Relaxed point defects in Cu3NbSe4 (P-43m)

Each is one defect in a periodic cell, named by the atoms that it adds and removes. Nearby atoms may have rearranged, and its site needn't be the most stable one. Unless it was free, the lattice is the bulk crystal's, which may come from another functional.

One Se vacancy (Cu18Nb6Se23, charge +2), relaxed in r2SCAN+rVV10:
47
Lattice="-5.6115 -5.6115 5.6115 -5.6115 5.6115 5.6115 -5.6115 0 -11.2229" pbc="T T T"
Se -9.837 -1.406 -6.988
Se -6.983 1.382 -6.989
Cu -8.153 -2.547 -5.75
Cu -8.434 2.815 -5.637
Se -9.865 1.371 -4.264
Se -12.597 -1.403 -4.223
Se -4.244 1.404 -4.245
Se -6.978 -1.381 -4.129
Nb -8.456 -2.874 -2.863
Cu -5.604 -2.8 -2.788
Cu -14.036 -0.032 -2.783
Cu -8.43 0.001 -2.827
Cu -2.818 -0.006 -2.836
Cu -11.234 2.806 -2.835
Nb -8.445 2.786 -2.848
Cu -5.633 2.814 -2.811
Cu -11.347 -2.565 -2.553
Se -6.973 -4.134 -1.367
Se -9.728 -1.39 -1.377
Se -4.22 -1.39 -1.384
Se -12.595 1.387 -1.371
Se -7.023 1.393 -1.405
Se -9.851 4.25 -1.421
Cu -8.384 -2.792 0.005
Cu -8.446 2.816 -0.028
Se -12.621 -1.367 1.362
Se -6.974 -1.392 1.399
Se -4.236 1.342 1.364
Se -9.853 1.385 1.373
Se -7.004 4.209 1.359
Cu -5.618 -2.852 2.807
Nb -8.423 -2.809 2.804
Cu -8.428 -0.007 2.806
Cu -2.797 -0.031 2.795
Nb -8.417 2.8 2.79
Cu -5.63 2.765 2.767
Nb -2.834 2.766 2.779
Cu -13.782 -0.112 3.029
Se -7.016 -4.249 4.219
Se -9.846 -1.404 4.233
Se -7.009 1.374 4.213
Se -4.257 4.189 4.199
Cu -8.425 -2.837 5.604
Cu -8.44 2.772 5.598
Se -9.85 1.341 6.993
Se -7.016 4.198 6.972
Nb -8.434 2.77 8.384

One Se vacancy (Cu18Nb6Se23, charge -2), loosely relaxed in r2SCAN+rVV10:
47
Lattice="-5.6115 -5.6115 5.6115 -5.6115 5.6115 5.6115 -5.6115 0 -11.2229" pbc="T T T"
Nb -8.341 2.712 -8.395
Cu -8.48 -0.091 -8.314
Se -9.835 -1.565 -6.889
Se -7.021 1.279 -6.921
Cu -8.416 2.825 -5.59
Cu -8.473 -2.969 -5.521
Se -6.859 -1.237 -4.25
Se -12.409 -1.647 -4.183
Se -9.817 1.406 -4.187
Se -12.603 4.205 -4.184
Nb -8.395 -2.738 -2.929
Cu -13.87 -0.094 -2.897
Cu -10.944 -3.45 -2.799
Cu -5.614 -2.703 -2.777
Cu -2.855 0.034 -2.847
Cu -8.3 0.054 -2.785
Nb -14.019 2.733 -2.808
Nb -8.465 2.909 -2.784
Cu -11.255 2.729 -2.746
Se -7.04 -4.181 -1.468
Se -15.377 -1.392 -1.45
Se -9.842 -1.345 -1.484
Se -4.187 -1.366 -1.363
Se -6.98 1.529 -1.383
Se -9.955 4.243 -1.372
Se -12.659 1.332 -1.305
Cu -8.434 -2.728 -0.057
Cu -8.46 2.868 0.002
Se -9.882 -4.111 1.367
Se -6.954 -1.39 1.374
Se -12.802 -1.197 1.42
Se -4.204 1.33 1.408
Se -9.835 1.44 1.411
Se -6.997 4.264 1.373
Cu -14.704 0.322 2.701
Cu -5.584 -2.863 2.759
Nb -8.402 -2.776 2.787
Cu -11.256 -2.625 2.774
Cu -8.368 0.03 2.787
Nb -8.389 2.837 2.811
Cu -5.569 2.825 2.762
Se -7.003 -4.251 4.179
Se -6.948 1.408 4.21
Se -9.774 -1.35 4.251
Cu -8.38 -2.845 5.619
Cu -8.376 2.808 5.598
Se -9.781 1.313 6.945

One Cu vacancy (Cu17Nb6Se24, charge -1), loosely relaxed in r2SCAN+rVV10:
47
Lattice="-5.6115 -5.6115 5.6115 -5.6115 5.6115 5.6115 -5.6115 0 -11.2229" pbc="T T T"
Se -7.003 -1.387 -9.828
Cu -8.421 -0.002 -8.37
Se -9.844 -1.414 -6.98
Se -6.986 1.376 -7.001
Cu -8.419 -2.859 -5.608
Cu -8.406 2.752 -5.622
Se -9.833 -4.238 -4.221
Se -7.034 -1.397 -4.23
Se -9.833 1.379 -4.201
Se -4.205 1.392 -4.237
Nb -13.946 -2.815 -2.811
Nb -8.488 -2.809 -2.807
Cu -5.646 -2.803 -2.814
Cu -8.417 -0.009 -2.757
Cu -2.799 0.006 -2.792
Cu -11.216 2.804 -2.795
Nb -8.404 2.808 -2.812
Se -15.416 -1.406 -1.395
Se -9.834 -1.397 -1.376
Se -4.241 -1.388 -1.394
Se -12.611 1.372 -1.41
Se -6.978 1.406 -1.379
Se -9.827 4.228 -1.393
Cu -8.401 -2.768 -0.005
Cu -8.415 2.817 -0.001
Se -12.602 -1.407 1.36
Se -6.982 -1.375 1.403
Se -9.839 1.4 1.389
Se -4.2 1.384 1.39
Se -6.99 4.232 1.387
Cu -11.215 -2.81 2.781
Nb -8.411 -2.8 2.805
Cu -5.619 -2.81 2.817
Cu -14.014 0.003 2.768
Cu -8.41 0.011 2.818
Nb -8.415 2.817 2.802
Cu -5.582 2.809 2.787
Se -7.006 -4.215 4.243
Se -9.849 -1.386 4.211
Se -12.623 1.395 4.223
Se -6.99 1.411 4.226
Cu -8.428 -2.768 5.618
Cu -8.431 2.822 5.606
Se -6.99 -1.391 6.982
Se -9.856 1.4 6.988
Cu -8.418 -0.017 8.363
Nb -8.422 2.801 8.416

One Nb vacancy (Cu18Nb5Se24, charge -5), loosely relaxed in r2SCAN+rVV10:
47
Lattice="-5.6115 -5.6115 5.6115 -5.6115 5.6115 5.6115 -5.6115 0 -11.2229" pbc="T T T"
Se -6.987 -1.39 -9.787
Cu -8.426 0.01 -8.361
Nb -8.407 -2.8 -8.341
Se -6.951 1.418 -7.016
Se -9.818 -1.396 -6.926
Cu -8.405 2.769 -5.611
Cu -8.415 -2.799 -5.31
Se -9.949 -4.344 -4.347
Se -6.862 -1.27 -4.35
Se -12.54 -1.387 -4.218
Se -9.803 1.326 -4.189
Cu -5.623 2.755 -2.85
Nb -13.958 -2.802 -2.829
Cu -10.938 -2.813 -2.811
Cu -5.922 -2.809 -2.796
Cu -8.425 -0.357 -2.814
Cu -13.971 0.011 -2.81
Cu -2.847 0.006 -2.779
Cu -11.207 2.756 -2.774
Nb -8.414 2.807 -2.814
Se -15.408 -1.399 -1.398
Se -4.295 -1.409 -1.399
Se -7.038 1.331 -1.426
Se -9.807 4.242 -1.419
Se -9.977 -1.277 -1.271
Se -12.624 1.414 -1.316
Cu -8.431 -2.799 -0.289
Cu -8.441 2.771 -0.009
Se -9.818 -4.216 1.329
Se -7.009 -1.381 1.309
Se -12.643 -1.366 1.401
Se -9.883 1.424 1.428
Se -4.204 1.395 1.374
Se -7.031 4.216 1.386
Nb -8.412 -2.803 2.712
Cu -5.61 -2.711 2.793
Cu -8.389 0.012 2.765
Cu -14.036 0.252 2.799
Nb -8.463 2.813 2.823
Cu -5.607 2.817 2.795
Se -6.992 -4.19 4.196
Se -9.84 -1.402 4.165
Se -7.001 1.403 4.242
Se -12.509 1.269 4.348
Cu -8.398 -2.746 5.581
Cu -8.433 2.864 5.634
Se -9.83 1.414 7.026

One interstitial Se atom (Cu18Nb6Se25, charge -2), loosely relaxed in r2SCAN+rVV10:
49
Lattice="-5.6115 -5.6115 5.6115 -5.6115 5.6115 5.6115 -5.6115 0 -11.2229" pbc="T T T"
Se -9.852 -1.407 -6.97
Se -7.02 1.359 -7.008
Cu -8.351 -2.887 -5.686
Cu -8.493 2.641 -5.616
Se -10.027 -4.216 -4.204
Se -7.088 -1.146 -4.182
Se -9.916 1.322 -4.183
Se -4.213 1.366 -4.208
Nb -8.336 -2.88 -2.888
Cu -11.224 2.93 -2.938
Nb -14.011 -2.794 -2.803
Cu -11.203 -2.789 -2.773
Cu -2.794 0.02 -2.78
Nb -8.455 2.706 -2.763
Cu -8.538 -0.079 -2.697
Cu -5.609 2.612 -2.706
Se -12.61 1.363 -1.756
Se -4.269 -1.365 -1.431
Se -15.381 -1.342 -1.356
Se -9.824 4.243 -1.389
Se -9.924 -1.411 -1.312
Se -7.044 1.303 -1.296
Se -7.019 -4.2 -1.186
Cu -8.466 -2.778 -0.012
Cu -8.271 2.928 0.001
Se -12.391 1.25 1.173
Se -1.447 -1.279 1.323
Se -12.584 -1.74 1.383
Se -6.991 -1.392 1.4
Se -9.471 1.37 1.388
Se -4.268 1.428 1.406
Se -6.892 4.315 1.433
Nb -2.856 -2.767 2.705
Cu -13.936 -0.076 2.723
Cu -11.142 2.725 2.732
Nb -8.427 -2.794 2.809
Cu -5.63 -2.796 2.815
Cu -2.878 0.014 2.822
Nb -8.307 2.86 2.839
Cu -8.234 0.003 2.925
Cu -5.56 2.873 2.878
Se -7.006 -4.203 4.25
Se -9.858 -1.387 4.223
Se -6.921 1.46 4.34
Cu -8.458 -2.797 5.614
Cu -8.472 2.883 5.576
Se -9.939 1.445 6.893
Se -6.998 -1.406 6.96
Cu -8.507 -0.001 8.198

One interstitial Cu atom (Cu19Nb6Se24, charge +1), relaxed in r2SCAN+rVV10:
49
Lattice="-5.6115 -5.6115 5.6115 -5.6115 5.6115 5.6115 -5.6115 0 -11.2229" pbc="T T T"
Cu -8.414 -0.016 -8.393
Se -9.822 -1.43 -6.981
Se -6.998 1.391 -6.982
Cu -8.386 -2.828 -5.586
Cu -8.426 2.825 -5.623
Se -9.88 -4.192 -4.21
Se -7.013 -1.336 -4.221
Se -9.83 1.413 -4.229
Se -4.223 1.383 -4.218
Cu -11.243 -2.771 -2.77
Nb -8.429 -2.773 -2.799
Cu -8.439 0.036 -2.783
Cu -2.806 -0.017 -2.793
Nb -14.021 2.788 -2.807
Cu -11.207 2.836 -2.817
Nb -8.393 2.839 -2.83
Se -7.015 -4.189 -1.353
Se -9.855 -1.359 -1.372
Se -4.241 -1.428 -1.403
Se -12.559 1.346 -1.409
Se -6.996 1.423 -1.387
Se -9.816 4.265 -1.43
Cu -8.451 -2.771 0.014
Cu -8.426 2.85 -0.026
Cu -12.305 1.102 1.075
Se -12.544 -1.389 1.33
Se -9.819 1.348 1.33
Se -6.982 -1.398 1.399
Se -1.4 -1.393 1.38
Se -4.232 1.355 1.398
Se -6.999 4.215 1.387
Cu -11.193 -2.799 2.82
Nb -8.402 -2.819 2.817
Cu -5.613 -2.842 2.819
Cu -8.408 -0.017 2.826
Cu -13.998 0.052 2.764
Cu -11.255 2.787 2.771
Nb -8.42 2.79 2.791
Cu -5.618 2.787 2.798
Nb -2.815 2.792 2.802
Se -6.998 -4.252 4.244
Se -9.822 -1.398 4.247
Se -7.002 1.382 4.223
Se -4.247 4.214 4.222
Cu -8.428 -2.84 5.619
Cu -8.429 2.788 5.606
Se -7.013 -1.394 6.991
Se -9.84 1.378 7.002
Cu -8.444 -0.02 8.415

Se in place of one Cu atom (Cu17Nb6Se25, charge +3), loosely relaxed in r2SCAN+rVV10:
48
Lattice="-5.6115 -5.6115 5.6115 -5.6115 5.6115 5.6115 -5.6115 0 -11.2229" pbc="T T T"
Se -6.999 -1.388 -9.777
Cu -8.448 -0.047 -8.317
Se -9.792 4.127 -6.973
Se -9.823 -1.472 -6.909
Se -7.164 1.218 -6.83
Cu -8.342 -2.91 -5.586
Cu -8.436 2.708 -5.565
Se -9.677 -4.354 -4.184
Se -6.938 -1.434 -4.233
Se -9.822 1.286 -4.151
Se -11.461 -2.238 -3.559
Nb -13.887 -2.855 -2.79
Nb -8.309 -2.85 -2.774
Cu -8.315 -0.042 -2.76
Cu -2.78 0.034 -2.803
Nb -14.033 2.776 -2.791
Cu -11.217 2.766 -2.787
Nb -8.415 2.751 -2.771
Cu -5.62 2.774 -2.847
Se -4.196 -1.357 -1.376
Se -12.618 1.286 -1.431
Se -9.84 4.176 -1.351
Se -9.632 -1.401 -1.3
Se -6.943 1.388 -1.348
Cu -8.29 -2.848 0.042
Cu -8.354 2.81 0.015
Se -9.807 -4.219 1.356
Se -12.639 -1.434 1.378
Se -6.971 -1.35 1.414
Se -9.769 1.411 1.401
Se -6.952 4.263 1.398
Se -4.206 1.349 1.477
Nb -8.437 -2.768 2.798
Cu -8.389 0.018 2.844
Cu -11.148 2.812 2.808
Cu -5.55 2.838 2.79
Nb -8.369 2.851 2.818
Cu -5.645 -2.787 2.867
Cu -13.942 -0.07 2.933
Se -9.94 -1.362 4.156
Se -12.477 1.381 4.25
Se -6.964 1.438 4.245
Se -7.055 -4.182 4.279
Cu -8.64 -2.862 5.558
Cu -8.413 2.846 5.624
Se -7.54 -1.017 6.596
Se -9.912 1.465 6.978
Cu -8.618 0.013 8.444

Se in place of one Cu atom (Cu17Nb6Se25, charge +1), loosely relaxed in r2SCAN+rVV10:
48
Lattice="-5.6115 -5.6115 5.6115 -5.6115 5.6115 5.6115 -5.6115 0 -11.2229" pbc="T T T"
Se -6.978 -1.384 -9.794
Nb -8.41 -2.797 -8.391
Cu -8.38 -0.014 -8.286
Se -9.796 -1.411 -6.903
Se -7.011 1.283 -6.859
Se -9.81 4.116 -6.931
Cu -8.331 -2.855 -5.581
Cu -8.458 2.662 -5.584
Se -9.693 -4.291 -4.231
Se -6.929 -1.418 -4.217
Se -9.847 1.301 -4.149
Se -11.52 -2.045 -3.549
Cu -5.614 2.748 -2.907
Nb -13.862 -2.834 -2.764
Nb -8.33 -2.845 -2.786
Cu -8.33 -0.045 -2.774
Cu -2.767 -0.005 -2.79
Cu -11.221 2.775 -2.78
Nb -8.405 2.756 -2.79
Se -4.199 -1.388 -1.382
Se -12.612 1.333 -1.399
Se -6.934 1.379 -1.38
Se -9.807 4.181 -1.36
Se -9.664 -1.4 -1.315
Cu -8.309 -2.858 0.028
Cu -8.345 2.805 0.01
Se -12.642 -1.451 1.343
Se -9.773 -4.253 1.357
Se -6.961 -1.369 1.432
Se -9.79 1.393 1.376
Se -6.927 4.218 1.408
Se -4.176 1.311 1.501
Nb -8.404 -2.806 2.805
Cu -13.989 -0.057 2.846
Cu -8.422 0.003 2.822
Cu -11.165 2.78 2.813
Nb -8.372 2.815 2.808
Cu -5.533 2.777 2.82
Cu -5.626 -2.75 2.922
Se -9.932 -1.415 4.147
Se -12.521 1.347 4.229
Se -6.983 1.401 4.239
Se -7.023 -4.211 4.285
Cu -8.656 -2.923 5.563
Cu -8.409 2.83 5.63
Se -7.692 -0.986 6.596
Se -9.922 1.481 7.032
Cu -8.638 0.047 8.536

Cu in place of one Nb atom (Cu19Nb5Se24, charge -4), relaxed in r2SCAN+rVV10:
48
Lattice="-5.6115 -5.6115 5.6115 -5.6115 5.6115 5.6115 -5.6115 0 -11.2229" pbc="T T T"
Se -6.993 -1.388 -9.793
Cu -8.431 0.005 -8.369
Nb -8.408 -2.803 -8.345
Se -6.965 1.404 -7.009
Se -9.824 -1.392 -6.932
Cu -8.408 2.774 -5.615
Cu -8.393 -2.799 -5.406
Se -9.923 -4.318 -4.325
Se -6.883 -1.284 -4.316
Se -4.214 1.386 -4.268
Se -12.561 -1.384 -4.232
Se -9.817 1.347 -4.202
Nb -13.969 -2.805 -2.828
Cu -11.047 -2.81 -2.815
Cu -8.422 -2.834 -2.798
Cu -5.805 -2.812 -2.803
Cu -8.425 -0.213 -2.812
Cu -13.979 0.008 -2.813
Cu -2.838 0.004 -2.778
Cu -11.213 2.768 -2.782
Nb -8.414 2.802 -2.814
Cu -5.618 2.766 -2.846
Se -15.413 -1.397 -1.399
Se -4.279 -1.398 -1.386
Se -7.021 1.352 -1.413
Se -9.818 4.226 -1.406
Se -9.945 -1.302 -1.3
Se -12.609 1.398 -1.334
Cu -8.426 -2.802 -0.182
Cu -8.432 2.779 -0.004
Se -6.998 -1.381 1.331
Se -12.634 -1.379 1.391
Se -9.865 1.406 1.411
Se -4.212 1.391 1.378
Se -7.027 4.218 1.39
Nb -8.411 -2.806 2.728
Cu -5.609 -2.73 2.806
Cu -8.391 0.008 2.777
Cu -14.04 0.133 2.794
Nb -8.462 2.812 2.822
Cu -5.611 2.815 2.797
Se -6.991 -4.199 4.206
Se -9.84 -1.402 4.176
Se -7.004 1.404 4.242
Se -12.532 1.289 4.313
Cu -8.407 -2.765 5.585
Cu -8.434 2.854 5.635
Se -9.834 1.411 7.026
